Relaxed structures from a DFT study of an N vacancy near the interface of Si2N2O on Si(001)

They can include metastable forms and reference structures, such as a clean host or a free molecule. Learned potentials proposed many of the starting structures, and made any amorphous part.

A reaction's end (H9N49O25Si161, charge +2), relaxed in r2SCAN:
244
Lattice="11.5491 0 0 0 11.5491 0 -0.0578 0.2343 28.0609" pbc="T T T"
O 7.312 7.415 0.053
N 11.308 0.192 0.174
N 3.483 3.292 0.361
Si 9.458 3.872 0.733
Si 6.551 11.44 0.711
Si 1.344 0.29 0.938
Si 5.093 3.663 0.922
Si 5.889 7.604 0.887
Si 9.687 0.072 0.998
Si 1.313 7.779 0.962
Si 10.433 7.785 0.998
Si 2.061 3.982 1.17
Si 5.808 1.781 2.11
Si 9.597 5.842 2.081
Si 5.967 9.611 2.129
Si 1.877 9.793 2.089
Si 5.57 5.679 2.186
Si 9.501 2.035 2.263
Si 9.734 9.654 2.266
Si 1.65 2.053 2.441
Si 1.901 5.961 2.367
Si 3.893 9.741 3.395
Si 3.797 1.902 3.493
Si 7.627 5.798 3.452
Si 7.606 1.974 3.606
Si 11.451 5.761 3.601
Si 7.78 9.602 3.601
Si 0.063 9.736 3.642
Si 3.81 5.915 3.688
Si 11.332 2.037 3.758
Si 3.818 3.872 4.87
Si 7.655 3.928 4.903
Si 7.671 7.684 4.927
Si 11.515 7.751 4.926
Si 3.855 7.881 4.919
Si 3.82 11.584 4.894
Si 7.683 11.572 4.927
Si 11.489 0.071 5.026
Si 11.458 3.944 5.058
Si 1.911 0.071 6.296
Si 5.743 0.059 6.266
Si 1.914 3.895 6.271
Si 5.727 3.938 6.251
Si 9.524 3.939 6.344
Si 9.591 7.741 6.308
Si 1.911 7.781 6.272
Si 5.755 7.797 6.305
Si 9.561 11.597 6.349
Si 1.91 2 7.649
Si 5.747 2.014 7.609
Si 1.929 5.828 7.612
Si 5.722 5.843 7.64
Si 9.567 2.001 7.671
Si 9.574 5.841 7.699
Si 1.887 9.698 7.652
Si 5.749 9.722 7.665
Si 9.564 9.675 7.688
Si 3.835 2.034 8.989
Si 7.642 2.021 9.011
Si 11.52 2.013 8.992
Si 0.003 5.811 8.982
Si 3.811 5.828 9.014
Si 7.636 5.847 9.029
Si 3.817 9.722 9.017
Si 11.52 9.699 9.017
Si 7.645 9.729 9.053
Si -0.002 7.735 10.32
Si 3.816 7.767 10.33
Si 3.827 0.139 10.356
Si 7.648 0.132 10.397
Si 11.525 0.107 10.353
Si -0.012 3.912 10.393
Si 3.808 3.917 10.411
Si 7.649 3.918 10.407
Si 7.633 7.779 10.36
Si 9.606 7.751 11.631
Si 9.605 0.127 11.708
Si 1.906 0.186 11.71
Si 9.601 3.916 11.748
Si 5.71 7.749 11.707
Si 1.91 7.781 11.692
Si 5.718 0.15 11.759
Si 1.887 3.92 11.807
Si 5.725 3.905 11.784
Si 9.62 9.685 12.934
Si 1.901 9.77 12.945
Si 9.567 5.88 13.046
Si 5.688 9.707 12.978
Si 5.737 5.839 13.108
Si 1.917 5.894 13.108
Si 1.886 2.021 13.247
Si 5.718 2.035 13.238
Si 9.648 2.005 13.152
Si 7.664 9.578 14.19
Si 3.767 9.747 14.331
Si -0.005 9.868 14.266
Si 11.485 6.014 14.373
Si 7.732 1.959 14.505
Si 3.845 5.84 14.505
Si 7.67 5.802 14.455
Si 3.791 2.029 14.687
Si 11.504 2.07 14.658
Si 11.514 8.029 15.633
Si 7.667 11.4 15.587
Si 7.594 7.782 15.708
Si 3.778 7.853 15.706
Si -0.007 4.204 15.824
Si 7.824 3.906 15.875
Si 3.804 11.504 15.896
Si 11.43 11.549 15.921
Si 3.813 4.036 16.076
Si 9.551 8.249 16.88
Si 5.848 10.743 16.883
Si 1.839 7.938 17.029
Si 5.656 8.235 17.033
Si 5.913 3.7 17.205
Si 9.374 11.149 17.161
Si 1.825 11.209 17.222
Si 9.732 4.428 17.296
Si 1.793 4.677 17.279
N 1.858 9.544 17.928
O 9.31 1.03 18.02
N 1.672 6.341 17.969
N 9.11 9.61 18.047
N 6.094 2.245 18.285
H 10.065 3.379 18.286
Si 9.739 6.592 18.414
O 5.34 7.33 18.425
O 1.493 3.614 18.532
N 1.948 0.76 18.612
N 6.357 4.734 18.603
Si 6.177 0.546 18.712
N 8.24 7.16 19.085
Si 1.721 2.299 19.43
Si 5.548 6.021 19.359
Si 8.302 8.863 19.448
Si 8.884 1.491 19.498
Si 6.684 3.318 19.502
Si 1.089 6.613 19.585
N 10.994 7.054 19.612
Si 1.597 9.548 19.614
N 4.857 11.3 19.611
Si 3.309 0.418 19.723
N 7.518 0.514 19.882
N 4.107 5.191 19.896
H 7.975 6.693 19.947
O 6.824 9.425 19.898
N 3.347 2.146 20.046
N 8.267 3.045 20.001
O 0.036 9.69 20.045
N 2.068 7.981 20.189
O 10.178 1.242 20.454
Si 4.158 3.533 20.564
N 2.509 10.666 20.579
Si 10.824 8.399 20.703
Si 5.527 10.065 20.689
O 5.721 3.227 20.846
N 1.421 5.475 20.821
O 6.244 6.46 20.846
N 9.201 8.765 20.941
N 0.832 2.638 20.984
Si 3.1 5.774 21.157
N 4.749 8.62 21.346
Si 7.509 0.339 21.587
Si 10.874 2.131 21.624
Si 3.122 8.065 21.564
Si 8.431 3.268 21.72
Si 1.333 4.077 21.792
O 10.04 3.529 21.871
N 3.141 4.123 21.898
N 6.045 11.114 21.977
Si 5.888 7.493 22.056
H 7.661 4.417 22.156
O -0.037 8.139 22.159
Si 2.41 10.645 22.256
N 8.719 10.961 22.331
N 8.046 1.76 22.509
Si 8.677 9.276 22.479
H 3.525 3.988 22.839
N 7.136 8.451 22.774
O 1.062 11.298 22.831
N 2.568 9.047 22.862
O 3.607 11.51 22.851
Si 5.146 0.207 23.243
N 10.774 1.396 23.209
Si 9.141 0.692 23.413
N 5.094 1.93 23.372
H 5.967 2.439 23.454
N 0.886 4.331 23.488
N 5.221 6.306 23.466
H 6.748 8.819 23.645
Si 11.086 8.018 23.719
O 7.917 5.996 23.781
Si 0.782 0.956 23.876
N 2.17 2.036 23.925
N 10.511 6.448 23.926
N 9.734 9.086 23.905
Si 3.829 2.347 24.395
N 3.517 4.114 24.486
Si 11.316 5.095 24.49
Si 3.953 5.722 24.467
Si 2.231 9.21 24.533
Si 6.521 5.948 24.554
Si 1.849 3.54 24.693
Si 9.173 5.877 24.774
N 0.911 8.099 24.797
H 1.858 10.562 24.837
N 5.461 11.276 24.843
N 8.524 11.53 24.898
N 9.867 4.303 25.007
H 5.29 10.326 25.148
O 6.484 4.463 25.209
Si 9.202 9.997 25.277
O 0.578 0.599 25.444
N 3.173 6.608 25.609
O 3.513 9.117 25.59
O 6.398 7.125 25.676
N 4.088 1.92 26.03
N 0.587 5.524 25.975
Si 1.434 6.956 25.974
Si 5.438 0.873 26.119
N 6.841 1.912 26.131
O 8.058 9.155 26.081
O 8.842 6.621 26.178
N 9.798 1.693 26.298
N 1.608 3.191 26.349
O 10.406 10.434 26.284
Si 8.255 0.944 26.371
Si 9.742 3.384 26.45
Si 10.976 0.42 26.552
Si 6.848 3.584 26.591
Si 7.662 7.674 26.566
Si 3.513 7.942 26.719
Si 2.911 2.365 27.207
N 8.34 3.846 27.344
Si 0.76 4.362 27.311
N 1.938 7.753 27.413
O 5.724 4.188 27.539
O 5.462 11.559 27.489
H 9.991 8.138 27.635
N 10.754 3.909 27.714
O 2.365 0.953 27.818
O 4.697 8.041 27.754
N 8.137 0.262 28.002

A reaction's end (H9N49O25Si161, charge +2), relaxed in r2SCAN:
244
Lattice="11.5491 0 0 0 11.5491 0 -0.0578 0.2343 28.0609" pbc="T T T"
O 7.312 7.428 0.058
N 11.308 0.21 0.171
N 3.479 3.297 0.349
Si 9.449 3.885 0.735
Si 6.537 11.455 0.693
Si 1.352 0.298 0.924
Si 5.085 3.671 0.913
Si 5.885 7.608 0.887
Si 9.684 0.082 0.994
Si 1.32 7.773 0.961
Si 10.438 7.787 0.996
Si 2.062 3.984 1.166
Si 5.805 1.79 2.103
Si 9.596 5.848 2.086
Si 5.962 9.622 2.116
Si 1.878 9.796 2.079
Si 5.57 5.682 2.187
Si 9.501 2.042 2.261
Si 9.735 9.659 2.257
Si 1.655 2.055 2.435
Si 1.905 5.958 2.37
Si 3.892 9.743 3.39
Si 3.8 1.903 3.491
Si 7.626 5.799 3.455
Si 7.605 1.975 3.602
Si 11.454 5.759 3.602
Si 7.778 9.604 3.59
Si 0.065 9.736 3.635
Si 3.813 5.915 3.692
Si 11.337 2.035 3.754
Si 3.824 3.87 4.872
Si 7.658 3.926 4.904
Si 7.672 7.688 4.923
Si 11.519 7.75 4.924
Si 3.859 7.882 4.919
Si 3.824 11.583 4.892
Si 7.686 11.57 4.922
Si 11.494 0.068 5.022
Si 11.462 3.94 5.058
Si 1.916 0.066 6.295
Si 5.748 0.053 6.266
Si 1.919 3.89 6.272
Si 5.733 3.933 6.255
Si 9.529 3.932 6.345
Si 9.594 7.739 6.306
Si 1.915 7.777 6.272
Si 5.76 7.795 6.306
Si 9.565 11.591 6.346
Si 1.918 1.992 7.65
Si 5.755 2.006 7.611
Si 1.936 5.823 7.613
Si 5.73 5.838 7.643
Si 9.574 1.993 7.672
Si 9.58 5.836 7.699
Si 1.894 9.693 7.653
Si 5.757 9.716 7.669
Si 9.57 9.669 7.689
Si 3.843 2.023 8.991
Si 7.65 2.008 9.015
Si 11.527 2.002 8.994
Si 0.01 5.802 8.983
Si 3.819 5.819 9.016
Si 7.644 5.838 9.034
Si 3.824 9.713 9.02
Si 11.528 9.69 9.018
Si 7.654 9.718 9.058
Si 0.009 7.725 10.322
Si 3.826 7.757 10.335
Si -0.014 0.096 10.357
Si 3.837 0.128 10.361
Si 7.659 0.119 10.405
Si -0.002 3.902 10.394
Si 3.819 3.905 10.413
Si 7.66 3.905 10.409
Si 7.646 7.769 10.37
Si 9.623 7.736 11.641
Si 9.618 0.111 11.716
Si 1.917 0.172 11.716
Si 5.719 7.737 11.716
Si 1.921 7.767 11.697
Si 5.727 0.135 11.767
Si 1.899 3.905 11.808
Si 5.736 3.89 11.787
Si 9.613 3.899 11.751
Si 9.639 9.67 12.947
Si 5.696 9.693 12.993
Si 1.914 9.756 12.952
Si 5.753 5.823 13.112
Si 1.931 5.877 13.11
Si 9.583 5.859 13.053
Si 5.73 2.019 13.245
Si 9.662 1.989 13.158
Si 1.899 2.007 13.253
Si 7.678 9.56 14.195
Si 0.016 9.848 14.283
Si 11.504 5.978 14.382
Si 3.772 9.729 14.351
Si 7.746 1.945 14.511
Si 3.859 5.818 14.506
Si 7.686 5.785 14.461
Si 3.804 2.014 14.695
Si -0.03 2.052 14.666
Si -0.021 7.992 15.633
Si 7.688 11.383 15.589
Si 3.794 7.824 15.715
Si 7.609 7.764 15.714
Si 0.016 4.174 15.847
Si 7.84 3.89 15.884
Si 3.82 11.493 15.917
Si 11.454 11.537 15.937
Si 3.83 4.021 16.081
Si 9.57 8.226 16.882
Si 5.87 10.725 16.884
Si 1.849 7.872 17.029
Si 5.672 8.212 17.044
Si 5.926 3.694 17.21
Si 9.396 11.136 17.165
Si 9.75 4.408 17.309
Si 1.819 4.615 17.314
Si 1.842 11.182 17.251
N 1.859 9.498 17.91
O 9.327 1.016 18.022
N 1.677 6.285 18
N 9.145 9.592 18.048
N 6.094 2.233 18.281
H 10.089 3.361 18.299
Si 9.757 6.575 18.422
O 5.354 7.312 18.437
O 1.565 3.521 18.554
N 6.381 4.723 18.606
Si 6.194 0.538 18.703
N 1.936 0.638 18.734
N 8.264 7.148 19.095
Si 5.565 6 19.373
Si 8.343 8.848 19.449
Si 8.896 1.493 19.495
Si 1.754 2.233 19.507
Si 6.683 3.301 19.504
Si 1.088 6.57 19.614
N 11.009 7.06 19.622
Si 1.558 9.501 19.571
N 4.891 11.245 19.6
Si 3.352 0.337 19.769
N 7.527 0.517 19.879
N 4.148 5.141 19.903
O 6.877 9.426 19.888
N 8.275 3.044 19.988
H 7.99 6.684 19.956
O 0.031 9.695 20.049
N 3.379 2.046 20.116
N 2.079 7.949 20.176
O 10.182 1.243 20.46
N 2.607 10.446 20.638
Si 4.165 3.446 20.709
Si 10.832 8.393 20.724
Si 5.608 10.069 20.69
O 5.755 3.181 20.861
N 1.379 5.468 20.875
O 6.253 6.465 20.853
N 0.844 2.603 21.016
N 9.215 8.761 20.957
Si 3.064 5.573 21.099
N 4.799 8.64 21.324
Si 3.117 8.513 21.4
Si 7.524 0.364 21.587
Si 10.866 2.145 21.629
Si 8.434 3.286 21.705
O 10.041 3.549 21.848
Si 1.396 4.017 21.853
N 3.134 4.066 21.92
H 3.338 6.79 21.984
N 6.061 11.138 21.977
H 7.669 4.442 22.135
Si 5.894 7.479 22.076
O -0.012 8.172 22.176
Si 2.388 10.715 22.324
N 8.73 10.98 22.331
N 8.049 1.782 22.505
Si 8.679 9.295 22.485
N 7.13 8.479 22.766
O 1.031 11.386 22.787
O 3.611 11.61 22.772
N 2.599 9.119 22.903
Si 5.152 0.259 23.225
N 10.752 1.437 23.227
Si 9.136 0.716 23.421
N 5.116 1.973 23.356
H 5.985 2.489 23.428
N 0.862 4.326 23.506
N 5.228 6.343 23.455
H 6.729 8.868 23.622
Si 11.085 8.044 23.733
O 7.909 6.031 23.781
Si 0.767 1.023 23.885
N 2.159 2.07 23.931
N 10.511 6.473 23.932
N 9.729 9.106 23.911
Si 3.83 2.44 24.334
Si 3.926 5.738 24.412
N 3.499 4.157 24.545
Si 11.306 5.106 24.49
Si 6.512 5.972 24.557
Si 2.228 9.248 24.57
Si 1.851 3.577 24.713
Si 9.166 5.904 24.774
N 0.9 8.148 24.815
H 1.861 10.619 24.795
N 5.434 11.304 24.818
N 8.511 11.55 24.898
N 9.85 4.329 25.009
H 5.292 10.35 25.123
O 6.49 4.485 25.203
Si 9.19 10.018 25.282
O 0.563 0.608 25.436
N 3.166 6.68 25.538
O 3.484 9.191 25.649
O 6.389 7.145 25.681
N 4.075 1.955 25.985
N 0.596 5.536 25.968
Si 1.439 6.97 25.962
Si 5.416 0.908 26.093
N 6.832 1.934 26.122
O 8.045 9.176 26.084
O 8.837 6.646 26.179
N 9.788 1.714 26.298
O 10.392 10.455 26.29
Si 8.243 0.966 26.371
N 1.579 3.188 26.358
Si 9.73 3.407 26.45
Si 10.966 0.442 26.551
Si 6.839 3.604 26.585
Si 7.654 7.693 26.569
Si 3.512 7.955 26.714
Si 2.908 2.375 27.18
N 8.329 3.861 27.348
Si 0.753 4.374 27.312
N 1.946 7.733 27.416
O 5.719 4.211 27.535
O 5.452 11.589 27.466
H 9.997 8.137 27.632
N 10.742 3.938 27.713
O 4.698 8.027 27.749
O 2.374 0.959 27.804
N 8.129 0.279 27.999

A reaction's end (H9N49O25Si161, charge +2), relaxed in r2SCAN:
244
Lattice="11.5491 0 0 0 11.5491 0 -0.0578 0.2343 28.0609" pbc="T T T"
O 7.314 7.433 0.052
N 11.315 0.187 0.169
N 3.489 3.272 0.353
Si 9.453 3.864 0.75
Si 6.544 11.443 0.7
Si 1.356 0.278 0.928
Si 5.094 3.655 0.915
Si 5.884 7.606 0.877
Si 9.69 0.064 0.99
Si 1.329 7.763 0.954
Si 10.444 7.775 0.993
Si 2.075 3.962 1.175
Si 5.815 1.78 2.11
Si 9.602 5.839 2.085
Si 5.963 9.612 2.12
Si 1.882 9.781 2.084
Si 5.572 5.676 2.177
Si 9.505 2.022 2.268
Si 9.74 9.646 2.258
Si 1.661 2.035 2.441
Si 1.911 5.947 2.364
Si 7.628 5.795 3.45
Si 3.896 9.736 3.395
Si 3.807 1.893 3.495
Si 7.61 1.966 3.61
Si 11.459 5.753 3.599
Si 7.782 9.596 3.591
Si 0.068 9.727 3.637
Si 3.818 5.91 3.687
Si 11.341 2.025 3.757
Si 3.826 3.866 4.87
Si 7.661 3.924 4.902
Si 7.674 7.681 4.923
Si 11.522 7.743 4.924
Si 3.861 7.875 4.92
Si 3.827 11.576 4.897
Si 7.688 11.562 4.926
Si 11.496 0.06 5.026
Si 11.465 3.935 5.055
Si 1.918 0.064 6.298
Si 1.921 3.889 6.271
Si 5.734 3.932 6.253
Si 9.531 3.933 6.341
Si 9.596 7.736 6.304
Si 1.917 7.775 6.273
Si 5.761 7.792 6.306
Si 5.75 11.599 6.27
Si 9.567 11.589 6.348
Si 1.917 1.994 7.65
Si 5.756 2.007 7.61
Si 1.935 5.822 7.613
Si 5.729 5.837 7.642
Si 9.574 1.995 7.669
Si 9.581 5.835 7.697
Si 1.894 9.691 7.655
Si 5.757 9.714 7.67
Si 9.57 9.667 7.688
Si 3.842 2.029 8.99
Si 7.651 2.015 9.014
Si 11.526 2.008 8.993
Si 0.008 5.805 8.983
Si 3.818 5.822 9.015
Si 7.644 5.841 9.031
Si 3.823 9.715 9.021
Si 11.526 9.692 9.019
Si 7.654 9.72 9.058
Si 0.004 7.728 10.323
Si 3.822 7.76 10.335
Si -0.019 0.101 10.355
Si 3.835 0.134 10.358
Si 7.659 0.126 10.399
Si -0.006 3.908 10.395
Si 3.816 3.911 10.413
Si 7.659 3.913 10.41
Si 7.644 7.77 10.367
Si 9.617 7.742 11.642
Si 9.613 0.122 11.716
Si 1.912 0.181 11.71
Si 5.717 7.742 11.712
Si 1.916 7.775 11.696
Si 5.728 0.146 11.759
Si 1.895 3.915 11.809
Si 5.733 3.901 11.787
Si 9.61 3.912 11.755
Si 9.631 9.679 12.942
Si 1.908 9.766 12.947
Si 5.698 9.704 12.978
Si 5.747 5.833 13.116
Si 1.924 5.887 13.112
Si 9.578 5.872 13.061
Si 1.891 2.015 13.247
Si 5.728 2.03 13.239
Si 9.654 2.002 13.161
Si 7.672 9.573 14.193
Si 3.777 9.747 14.329
Si 0.007 9.866 14.276
Si 11.5 6.001 14.391
Si 7.737 1.959 14.515
Si 3.85 5.834 14.51
Si 7.678 5.797 14.469
Si 3.798 2.019 14.682
Si 11.514 2.062 14.664
Si -0.021 8.024 15.64
Si 7.676 11.395 15.588
Si 7.602 7.781 15.716
Si 3.801 7.854 15.702
Si 0.006 4.188 15.846
Si 7.82 3.902 15.895
Si 3.814 11.501 15.899
Si 11.441 11.548 15.934
Si 3.82 4.021 16.071
Si 9.564 8.253 16.881
Si 5.858 10.745 16.887
Si 1.867 7.957 17.021
Si 5.667 8.239 17.046
Si 5.901 3.701 17.221
Si 1.841 11.224 17.237
Si 9.379 11.156 17.166
Si 9.738 4.417 17.308
Si 1.82 4.652 17.292
N 1.871 9.55 17.943
O 9.298 1.042 18.014
N 1.724 6.327 17.963
N 9.127 9.611 18.053
N 6.078 2.248 18.298
H 10.075 3.383 18.313
Si 9.754 6.586 18.403
O 5.333 7.344 18.44
N 1.975 0.782 18.621
O 1.533 3.667 18.616
N 6.302 4.741 18.619
Si 6.178 0.549 18.717
N 8.263 7.158 19.08
Si 5.509 6.035 19.385
Si 8.314 8.859 19.448
Si 8.872 1.513 19.492
Si 1.75 2.309 19.468
Si 6.647 3.328 19.522
Si 1.14 6.643 19.538
N 11.037 7.055 19.59
Si 1.619 9.553 19.63
N 4.867 11.289 19.611
Si 3.33 0.427 19.743
N 7.521 0.518 19.88
H 7.96 6.678 19.922
O 6.837 9.42 19.902
N 8.24 3.06 20.001
N 4.064 5.233 19.959
N 3.363 2.14 20.101
O 0.061 9.687 20.083
N 2.09 7.977 20.2
O 10.176 1.272 20.437
N 2.526 10.67 20.589
Si 4.128 3.544 20.687
Si 10.836 8.389 20.697
Si 5.538 10.058 20.695
O 6.259 6.468 20.845
O 5.713 3.254 20.875
N 9.219 8.755 20.94
N 0.84 2.631 21.009
N 1.31 5.579 21.023
Si 3.132 5.743 21.299
N 4.761 8.615 21.363
Si 7.511 0.34 21.584
Si 10.86 2.15 21.622
H 0.771 6.208 21.637
Si 3.138 8.07 21.589
Si 8.418 3.276 21.72
O 10.026 3.546 21.861
Si 1.428 3.961 21.918
N 3.124 4.126 21.943
N 6.05 11.111 21.978
Si 5.904 7.484 22.072
H 7.65 4.42 22.174
O -0.036 8.034 22.152
Si 2.412 10.657 22.267
N 8.729 10.963 22.319
N 8.047 1.76 22.502
Si 8.686 9.28 22.473
N 7.149 8.459 22.772
O 1.063 11.32 22.822
N 2.546 9.053 22.863
O 3.613 11.5 22.878
Si 5.157 0.208 23.249
N 10.769 1.41 23.203
Si 9.145 0.696 23.406
N 5.112 1.925 23.352
H 5.976 2.452 23.38
N 0.873 4.33 23.538
N 5.235 6.315 23.455
H 6.75 8.853 23.627
Si 11.081 7.999 23.733
O 7.913 6.008 23.786
Si 0.784 0.98 23.869
N 2.158 2.066 23.905
N 9.755 9.092 23.887
N 10.506 6.434 23.954
Si 3.837 2.408 24.329
Si 3.924 5.716 24.404
Si 11.304 5.081 24.537
Si 2.216 9.211 24.54
N 3.516 4.127 24.555
Si 6.514 5.949 24.561
Si 1.867 3.554 24.732
Si 9.157 5.864 24.789
N 0.903 8.088 24.799
H 1.811 10.554 24.834
N 5.487 11.269 24.842
N 8.534 11.528 24.889
N 9.851 4.293 25.031
O 6.509 4.463 25.212
H 5.279 10.327 25.152
Si 9.216 9.997 25.267
O 0.576 0.609 25.433
N 3.169 6.639 25.551
O 3.502 9.148 25.594
O 6.392 7.128 25.68
N 4.074 1.917 25.979
N 0.59 5.515 26.005
Si 1.446 6.943 25.97
Si 5.428 0.884 26.099
N 6.842 1.911 26.123
O 8.074 9.146 26.063
O 8.831 6.608 26.193
N 9.795 1.685 26.303
O 10.417 10.431 26.276
Si 8.251 0.938 26.365
N 1.587 3.164 26.369
Si 10.981 0.42 26.547
Si 9.735 3.373 26.472
Si 6.849 3.58 26.592
Si 7.659 7.675 26.564
Si 3.521 7.943 26.694
Si 2.919 2.348 27.186
Si 0.758 4.343 27.333
N 8.335 3.831 27.366
N 1.955 7.738 27.406
O 5.723 4.187 27.534
O 5.448 11.585 27.484
H 9.999 8.128 27.63
N 10.749 3.901 27.733
O 4.702 8.035 27.735
O 2.382 0.935 27.811
N 8.134 0.253 27.996

A reaction's end (H9N49O25Si161, charge +2), relaxed in r2SCAN:
244
Lattice="11.5491 0 0 0 11.5491 0 -0.0578 0.2343 28.0609" pbc="T T T"
O 7.306 7.431 0.058
N 11.306 0.185 0.17
N 3.467 3.279 0.353
Si 9.439 3.869 0.701
Si 6.551 11.442 0.684
Si 1.344 0.295 0.914
Si 5.066 3.651 0.907
Si 5.885 7.612 0.877
Si 1.316 7.781 0.935
Si 9.687 0.071 0.976
Si 10.428 7.786 1
Si 2.047 3.985 1.128
Si 5.793 1.778 2.122
Si 9.59 5.836 2.079
Si 5.966 9.617 2.135
Si 1.872 9.791 2.091
Si 5.57 5.676 2.183
Si 9.497 2.04 2.258
Si 9.736 9.655 2.268
Si 1.652 2.065 2.43
Si 1.899 5.957 2.352
Si 7.623 5.794 3.447
Si 3.89 9.745 3.39
Si 3.789 1.893 3.494
Si 7.603 1.971 3.601
Si 11.45 5.761 3.589
Si 7.779 9.613 3.598
Si 0.065 9.741 3.641
Si 11.335 2.032 3.748
Si 3.806 5.91 3.677
Si 3.816 3.87 4.876
Si 7.653 3.927 4.909
Si 7.673 7.684 4.922
Si 11.515 7.747 4.926
Si 3.852 7.876 4.917
Si 3.822 11.579 4.904
Si 7.685 11.573 4.937
Si 11.493 0.073 5.033
Si 11.461 3.944 5.058
Si 1.915 0.073 6.303
Si 5.745 0.063 6.273
Si 1.915 3.893 6.277
Si 5.728 3.934 6.255
Si 9.526 3.935 6.343
Si 9.591 7.746 6.304
Si 1.911 7.781 6.27
Si 5.757 7.8 6.297
Si 9.564 0.054 6.354
Si 5.749 2.013 7.622
Si 1.929 5.832 7.618
Si 5.727 5.846 7.64
Si 1.914 1.997 7.66
Si 9.573 2.003 7.681
Si 9.58 5.844 7.698
Si 1.892 9.696 7.657
Si 5.755 9.719 7.668
Si 9.571 9.676 7.69
Si 3.841 2.037 9
Si 7.647 2.025 9.021
Si 11.524 2.018 9
Si 0.003 5.812 8.985
Si 3.817 5.83 9.016
Si 7.64 5.846 9.029
Si 3.823 9.726 9.018
Si 11.524 9.703 9.02
Si 7.652 9.731 9.054
Si 0.004 7.74 10.321
Si 3.824 7.772 10.332
Si -0.016 0.108 10.358
Si 3.834 0.135 10.361
Si 7.657 0.13 10.403
Si -0.007 3.917 10.397
Si 3.813 3.92 10.415
Si 7.654 3.924 10.413
Si 7.646 7.781 10.36
Si 9.616 7.751 11.64
Si 9.615 0.131 11.717
Si 1.915 0.194 11.715
Si 5.721 7.75 11.712
Si 1.915 7.785 11.693
Si 5.726 0.154 11.767
Si 1.894 3.928 11.811
Si 5.73 3.911 11.792
Si 9.609 3.921 11.753
Si 9.631 9.688 12.94
Si 1.91 9.775 12.941
Si 5.701 9.708 12.985
Si 5.747 5.845 13.115
Si 1.927 5.898 13.11
Si 9.575 5.881 13.054
Si 1.896 2.029 13.249
Si 5.723 2.035 13.242
Si 9.654 2.012 13.155
Si 7.68 9.577 14.209
Si 3.77 9.749 14.339
Si 0.012 9.88 14.278
Si 11.499 6.019 14.385
Si 7.74 1.965 14.515
Si 3.85 5.848 14.518
Si 7.68 5.801 14.467
Si 3.798 2.04 14.7
Si 11.515 2.087 14.666
Si -0.03 8.036 15.636
Si 7.666 11.407 15.593
Si 7.599 7.779 15.721
Si 3.778 7.859 15.716
Si 0.01 4.214 15.839
Si 7.831 3.908 15.887
Si 3.817 11.507 15.898
Si 11.439 11.57 15.919
Si 3.829 4.045 16.087
Si 9.564 8.255 16.888
Si 5.853 10.742 16.907
Si 1.839 7.943 17.066
Si 5.658 8.22 17.056
Si 5.926 3.695 17.24
Si 9.382 11.159 17.181
Si 9.742 4.44 17.306
Si 1.814 4.693 17.32
Si 1.83 11.229 17.251
N 1.84 9.56 17.918
O 9.317 1.036 18.022
N 1.673 6.352 17.978
N 9.12 9.615 18.032
N 6.11 2.239 18.283
H 10.084 3.379 18.275
Si 9.76 6.6 18.435
O 5.347 7.297 18.41
O 1.524 3.61 18.532
N 1.966 0.774 18.61
N 6.387 4.73 18.603
Si 6.185 0.548 18.743
N 8.247 7.175 19.049
Si 5.536 5.992 19.384
Si 8.9 1.501 19.516
Si 1.753 2.312 19.472
Si 6.684 3.312 19.526
Si 8.307 8.865 19.458
Si 1.11 6.615 19.638
N 11.006 7.059 19.608
Si 1.584 9.564 19.627
N 4.867 11.285 19.606
Si 3.323 0.42 19.75
N 7.537 0.515 19.882
N 4.12 5.147 19.878
H 7.921 6.697 19.886
O 6.835 9.445 19.858
N 8.278 3.051 20
O 0.012 9.7 20.026
N 3.376 2.127 20.067
N 2.06 8.01 20.161
O 10.205 1.258 20.447
N 2.5 10.675 20.574
Si 4.148 3.52 20.688
Si 10.828 8.404 20.711
Si 5.541 10.049 20.699
O 6.268 6.459 20.829
O 5.74 3.201 20.86
N 1.415 5.506 20.873
N 9.2 8.753 20.939
N 0.857 2.648 20.986
Si 3.136 5.711 21.185
N 4.771 8.613 21.31
Si 3.157 8.008 21.515
Si 7.523 0.33 21.595
Si 10.904 2.148 21.629
Si 8.445 3.266 21.729
Si 1.43 4.066 21.834
O 10.046 3.529 21.872
N 3.163 4.122 21.932
N 6.058 11.115 21.973
Si 5.86 7.449 22.082
H 7.672 4.412 22.174
O -0.041 8.147 22.163
Si 2.426 10.605 22.26
N 8.736 10.945 22.324
N 8.071 1.748 22.502
Si 8.667 9.258 22.486
N 7.126 8.451 22.757
N 2.597 8.998 22.831
O 1.075 11.259 22.831
O 3.627 11.48 22.828
Si 5.15 0.204 23.246
N 10.799 1.381 23.201
H 2.56 6.225 23.335
Si 9.175 0.678 23.395
N 5.129 1.916 23.378
H 5.991 2.446 23.357
N 5.179 6.357 23.44
N 0.827 4.258 23.498
H 6.728 8.835 23.617
Si 11.092 7.999 23.728
O 7.843 6.011 23.823
Si 0.82 0.937 23.865
N 2.187 2.004 23.927
N 10.481 6.437 23.921
N 9.734 9.072 23.912
Si 3.661 5.794 24.22
Si 3.859 2.454 24.34
Si 11.294 5.076 24.478
Si 2.27 9.155 24.508
N 3.494 4.125 24.564
Si 6.409 5.938 24.561
Si 1.867 3.524 24.667
Si 9.129 5.877 24.769
N 0.924 8.076 24.792
H 1.92 10.519 24.797
N 5.465 11.245 24.842
N 8.54 11.521 24.886
N 9.83 4.302 25.009
H 5.215 10.311 25.146
O 6.47 4.441 25.209
Si 9.19 9.976 25.275
O 0.569 0.541 25.429
O 3.544 9.079 25.586
N 3.2 6.556 25.698
O 6.341 7.092 25.725
N 4.085 1.915 25.997
N 0.559 5.527 25.975
Si 1.476 6.927 25.967
Si 5.416 0.868 26.089
N 6.837 1.894 26.132
O 8.028 9.147 26.074
O 8.826 6.625 26.187
Si 8.252 0.935 26.342
N 9.795 1.683 26.31
N 1.563 3.149 26.339
O 10.367 10.418 26.323
Si 9.729 3.379 26.437
Si 10.968 0.401 26.529
Si 7.626 7.66 26.549
Si 6.831 3.573 26.565
Si 3.529 7.889 26.712
Si 2.904 2.359 27.148
N 8.325 3.826 27.346
Si 0.743 4.348 27.266
N 1.921 7.778 27.416
O 5.449 11.573 27.49
O 5.743 4.165 27.566
H 9.966 8.136 27.646
N 10.741 3.903 27.716
O 2.379 0.954 27.827
O 4.659 8.076 27.817
N 8.136 0.256 28.006
